Relaxed structures from a DFT study of cyclo[C(CHC)CHCHCHCH] adsorbed on Ni(111)

They can include metastable forms and reference structures, such as a clean host or a free molecule. Learned potentials proposed many of the starting structures, and made any amorphous part.

A slab (C7H5Ni64, net moment 37.4 μB), relaxed in rev-vdW-DF2 with the first 32 atoms held:
76
Lattice="9.8909 0 0 -4.9455 8.5658 0 0 0 22.5" pbc="T T F"
Ni 0 0 6
Ni 2.473 0 6
Ni 4.946 0 6
Ni 7.418 0 6
Ni -1.236 2.141 6
Ni 1.236 2.141 6
Ni 3.709 2.141 6
Ni 6.182 2.141 6
Ni -2.473 4.283 6
Ni 0 4.283 6
Ni 2.473 4.283 6
Ni 4.946 4.283 6
Ni -3.709 6.424 6
Ni -1.236 6.424 6
Ni 1.236 6.424 6
Ni 3.709 6.424 6
Ni 0 1.428 8.019
Ni 2.473 1.428 8.019
Ni 4.946 1.428 8.019
Ni 7.418 1.428 8.019
Ni -1.236 3.569 8.019
Ni 1.236 3.569 8.019
Ni 3.709 3.569 8.019
Ni 6.182 3.569 8.019
Ni -2.473 5.71 8.019
Ni 0 5.71 8.019
Ni 2.473 5.71 8.019
Ni 4.946 5.71 8.019
Ni -3.709 7.852 8.019
Ni -1.236 7.852 8.019
Ni 1.236 7.852 8.019
Ni 3.709 7.852 8.019
Ni 1.254 0.705 10.02
Ni 6.182 0.713 10.03
Ni 8.657 0.701 10.025
Ni 0.011 2.845 10.017
Ni 7.426 2.847 10.023
Ni 2.489 2.855 10.034
Ni -1.226 4.994 10.02
Ni 1.258 4.989 10.039
Ni -2.474 7.13 10.028
Ni 0.008 7.139 10.03
Ni 2.477 7.134 10.031
Ni 4.942 7.127 10.025
Ni 3.735 0.708 10.055
Ni 4.949 2.876 10.058
Ni 3.71 4.993 10.055
Ni 6.168 4.983 10.053
Ni 0.029 0.023 12
Ni -1.214 2.138 12.024
Ni 1.244 2.115 12.014
Ni 3.727 2.105 12.024
Ni 6.208 2.169 12.019
Ni -0.019 4.235 12.002
Ni -2.445 4.268 12.015
Ni 1.198 6.342 12.049
Ni -3.678 6.428 12.021
Ni -1.26 6.405 12.008
Ni -2.45 8.557 12.029
Ni 7.44 0.055 12.083
Ni 2.471 4.224 12.112
Ni 3.744 6.472 12.059
Ni 4.968 0.001 12.176
Ni 4.971 4.277 12.212
C 1.336 7.829 13.262
C 2.712 5.883 14.022
C 4.074 6.387 14.021
C 4.178 4.035 14.139
C 2.766 4.42 14.086
C 4.978 5.231 14.096
C 1.474 6.665 14.054
H 4.335 7.37 14.418
H 4.518 3.082 14.545
H 5.99 5.301 14.496
H 1.975 3.828 14.555
H 0.665 6.32 14.709

A slab (C7H5Ni64, net moment 37.3 μB), relaxed in rev-vdW-DF2 with the first 32 atoms held:
76
Lattice="9.8909 0 0 -4.9455 8.5658 0 0 0 22.5" pbc="T T F"
Ni 0 0 6
Ni 2.473 0 6
Ni 4.946 0 6
Ni 7.418 0 6
Ni -1.236 2.141 6
Ni 1.236 2.141 6
Ni 3.709 2.141 6
Ni 6.182 2.141 6
Ni -2.473 4.283 6
Ni 0 4.283 6
Ni 2.473 4.283 6
Ni 4.946 4.283 6
Ni -3.709 6.424 6
Ni -1.236 6.424 6
Ni 1.236 6.424 6
Ni 3.709 6.424 6
Ni 0 1.428 8.019
Ni 2.473 1.428 8.019
Ni 4.946 1.428 8.019
Ni 7.418 1.428 8.019
Ni -1.236 3.569 8.019
Ni 1.236 3.569 8.019
Ni 3.709 3.569 8.019
Ni 6.182 3.569 8.019
Ni -2.473 5.71 8.019
Ni 0 5.71 8.019
Ni 2.473 5.71 8.019
Ni 4.946 5.71 8.019
Ni -3.709 7.852 8.019
Ni -1.236 7.852 8.019
Ni 1.236 7.852 8.019
Ni 3.709 7.852 8.019
Ni 1.244 0.703 10.018
Ni 3.716 0.716 10.019
Ni 6.182 0.715 10.015
Ni 8.657 0.706 10.019
Ni 2.473 2.841 10.042
Ni 7.423 2.858 10.019
Ni -1.234 4.986 10.031
Ni 1.248 4.985 10.028
Ni -2.472 7.137 10.032
Ni 0.005 7.136 10.018
Ni 2.492 7.124 10.037
Ni 4.945 7.125 10.048
Ni 0.022 2.837 10.051
Ni 4.947 2.877 10.052
Ni 3.726 4.985 10.063
Ni 6.176 4.999 10.05
Ni 7.376 0 12.001
Ni 9.812 0.001 12.04
Ni 3.749 2.135 12.013
Ni 6.192 2.117 12.012
Ni 8.633 2.155 12.007
Ni -2.45 4.261 12.026
Ni 0.012 4.262 12.03
Ni 2.455 4.252 12.025
Ni -1.193 6.416 12.006
Ni 1.222 6.41 12.015
Ni 0.018 8.555 12.025
Ni 2.539 0.001 12.079
Ni -3.652 6.427 12.068
Ni 3.659 6.4 12.112
Ni 1.255 2.125 12.18
Ni 4.959 4.268 12.211
C 1.274 0.614 13.257
C 6.351 6.086 14.035
C 5.237 7.015 14.033
C 5.8 4.728 14.102
C 4.365 4.825 14.143
C 3.996 6.238 14.09
C -4.604 8.479 14.055
H -2.554 6.349 14.423
H 6.365 3.881 14.496
H 3.707 4.052 14.541
H 3.083 6.63 14.546
H 9.529 0.441 14.71

A slab (C7H5Ni64, net moment 37.4 μB), relaxed in rev-vdW-DF2 with the first 32 atoms held:
76
Lattice="9.8909 0 0 -4.9455 8.5658 0 0 0 22.5" pbc="T T F"
Ni 0 0 6
Ni 2.473 0 6
Ni 4.946 0 6
Ni 7.418 0 6
Ni -1.236 2.141 6
Ni 1.236 2.141 6
Ni 3.709 2.141 6
Ni 6.182 2.141 6
Ni -2.473 4.283 6
Ni 0 4.283 6
Ni 2.473 4.283 6
Ni 4.946 4.283 6
Ni -3.709 6.424 6
Ni -1.236 6.424 6
Ni 1.236 6.424 6
Ni 3.709 6.424 6
Ni 0 1.428 8.019
Ni 2.473 1.428 8.019
Ni 4.946 1.428 8.019
Ni 7.418 1.428 8.019
Ni -1.236 3.569 8.019
Ni 1.236 3.569 8.019
Ni 3.709 3.569 8.019
Ni 6.182 3.569 8.019
Ni -2.473 5.71 8.019
Ni 0 5.71 8.019
Ni 2.473 5.71 8.019
Ni 4.946 5.71 8.019
Ni -3.709 7.852 8.019
Ni -1.236 7.852 8.019
Ni 1.236 7.852 8.019
Ni 3.709 7.852 8.019
Ni 1.237 0.708 10.021
Ni 3.733 0.698 10.034
Ni 6.176 0.692 10.045
Ni 2.476 2.848 10.023
Ni 7.425 2.839 10.013
Ni 0 2.856 10.025
Ni 4.953 2.851 10.016
Ni -1.234 5.003 10.03
Ni 1.237 5.008 10.043
Ni 3.717 4.998 10.024
Ni 6.19 5.007 10.036
Ni -2.452 7.136 10.038
Ni 2.466 7.126 10.045
Ni 4.958 7.136 10.046
Ni 8.666 0.69 10.053
Ni 0.002 7.135 10.056
Ni 7.436 0.001 12.02
Ni 2.454 0.084 12.028
Ni 6.188 2.145 12.009
Ni 8.652 2.127 12.025
Ni 1.23 2.186 12.018
Ni 3.718 2.174 12.001
Ni 0.002 4.245 12.017
Ni 7.411 4.213 11.995
Ni 2.491 4.275 12.018
Ni 4.946 4.262 12.018
Ni 3.704 6.4 12.022
Ni 6.203 6.347 12.103
Ni -1.225 6.352 12.108
Ni 4.947 0.024 12.156
Ni 9.872 0.009 12.168
Ni 1.261 6.399 12.154
C -3.685 7.87 13.247
C -3.028 6.917 14.048
C -1.552 7.001 14.031
C -0.825 8.288 14.016
C -0.574 5.946 14.081
C 0.765 6.542 14.097
C 0.588 7.995 14.077
H 3.67 0.632 14.417
H -0.782 4.921 14.4
H 6.282 0.114 14.478
H 1.601 6.071 14.62
H -3.531 6.276 14.781
